Relaxed surfaces of CuLi3Te2 (P-4m2)

Miller indices refer to the conventional cell with roughly a = 4.5 Å, c = 6.2 Å. A slab's termination, or an adsorbate's site, needn't be the most stable one. Unless it was free, the lattice is the bulk crystal's, which may come from another functional.

A (101) slab (4 Cu, 12 Li and 8 Te atoms), relaxed in r2SCAN+rVV10 with the first 12 atoms held:
24
Lattice="4.4713 0 0 0 7.7404 0 0 0 27.0344" pbc="T T F"
Cu 0 2.575 10.78
Li 2.236 6.445 10.78
Te 0 0.043 11.727
Te 2.236 3.815 11.658
Li 2.236 1.283 12.605
Li 0 5.153 12.605
Li 2.236 3.862 14.43
Cu 0 7.732 14.43
Te 2.236 1.232 15.307
Te 0 5.2 15.377
Li 0 2.57 16.255
Li 2.236 6.441 16.255
Li 2.236 1.341 7.208
Te 2.236 6.44 7.915
Cu 0 5.185 7.953
Te 0 2.618 8.063
Li 0 0.033 9.012
Li 2.236 3.861 8.973
Cu 0 5.155 18.048
Li 2.236 1.283 18.055
Te 0 2.611 19.029
Te 2.236 6.397 19.007
Li 2.236 3.873 19.716
Li 0 7.695 19.693

A (100) slab (6 Cu, 18 Li and 12 Te atoms), relaxed in r2SCAN+rVV10:
36
Lattice="4.4713 0 0 0 12.6365 0 0 0 27.674" pbc="T T F"
Te 0 4.76 7.088
Li 2.236 3.236 7.174
Li 2.236 6.222 7.24
Te 2.236 1.423 9.249
Li 0 3.217 9.325
Cu 0 6.24 9.294
Te 2.236 7.881 9.297
Li 0 9.372 9.384
Cu 0 0.456 10.03
Li 2.236 3.117 11.538
Li 2.236 6.326 11.526
Te 0 4.789 11.59
Li 2.236 9.429 11.58
Te 0 11.071 11.627
Li 2.236 12.606 11.628
Te 2.236 1.501 13.843
Li 0 3.136 13.782
Cu 0 6.306 13.789
Te 2.236 7.82 13.831
Li 0 9.454 13.892
Cu 0 12.624 13.885
Te 0 4.753 16.047
Li 2.236 6.288 16.046
Li 2.236 0.007 16.148
Li 2.236 3.111 16.094
Li 2.236 9.435 16.136
Te 0 11.107 16.084
Cu 0 6.774 17.644
Li 0 3.054 18.29
Li 0 9.535 18.349
Te 2.236 1.563 18.377
Te 2.236 7.741 18.425
Cu 0 12.559 18.38
Li 2.236 12.54 20.434
Li 2.236 9.554 20.5
Te 0 11.078 20.586

A (201) slab (5 Cu, 15 Li and 10 Te atoms), relaxed in r2SCAN+rVV10 with the first 10 atoms held:
30
Lattice="4.4713 0 0 0 13.4043 0 0 0 24.7981" pbc="T T F"
Te 2.236 5.897 10.798
Li 2.236 0.741 11.345
Li 0 7.443 11.345
Te 0 2.287 11.892
Li 2.236 3.719 12.399
Cu 0 10.421 12.399
Te 2.236 11.854 12.906
Li 2.236 6.697 13.453
Li 0 13.399 13.453
Te 0 8.243 14
Li 2.236 2.226 7.165
Te 0 3.731 7.609
Li 2.236 4.905 8.35
Te 2.236 13.318 8.603
Cu 0 12.139 8.986
Li 0 1.539 9.24
Li 2.236 8.272 9.396
Te 0 9.7 9.785
Cu 0 4.349 10.194
Li 2.236 11.154 10.322
Cu 0 2.984 14.475
Li 2.236 9.703 14.542
Te 2.236 4.448 15.05
Li 0 5.893 15.52
Li 2.236 12.595 15.591
Te 0 0.796 16.1
Cu 0 9.62 16.178
Li 2.236 2.197 16.417
Te 2.236 10.298 17.253
Li 0 11.893 17.596

A (001) slab (4 Cu, 12 Li and 8 Te atoms), relaxed in r2SCAN+rVV10 with the first 8 atoms held:
24
Lattice="4.4713 0 0 0 8.9427 0 0 0 26.8965" pbc="T T F"
Te 2.236 0 11.809
Te 2.236 4.471 11.809
Li 0 0 13.448
Li 2.236 2.236 13.448
Li 0 4.471 13.448
Li 2.236 6.707 13.448
Te 0 2.236 15.088
Te 0 6.707 15.088
Li 2.247 0 8.432
Li 2.226 4.471 8.432
Te 4.469 2.236 8.688
Te 4.469 6.707 8.688
Cu 0.004 0 10.191
Cu 4.464 4.471 10.192
Li 2.233 2.236 10.319
Li 2.233 6.707 10.319
Li 2.237 2.235 16.577
Li 2.237 6.707 16.577
Cu 4.467 0 16.706
Cu 4.466 4.471 16.705
Te 2.231 0 18.208
Te 2.231 4.471 18.208
Li 0.005 2.237 18.466
Li 0.005 6.706 18.466
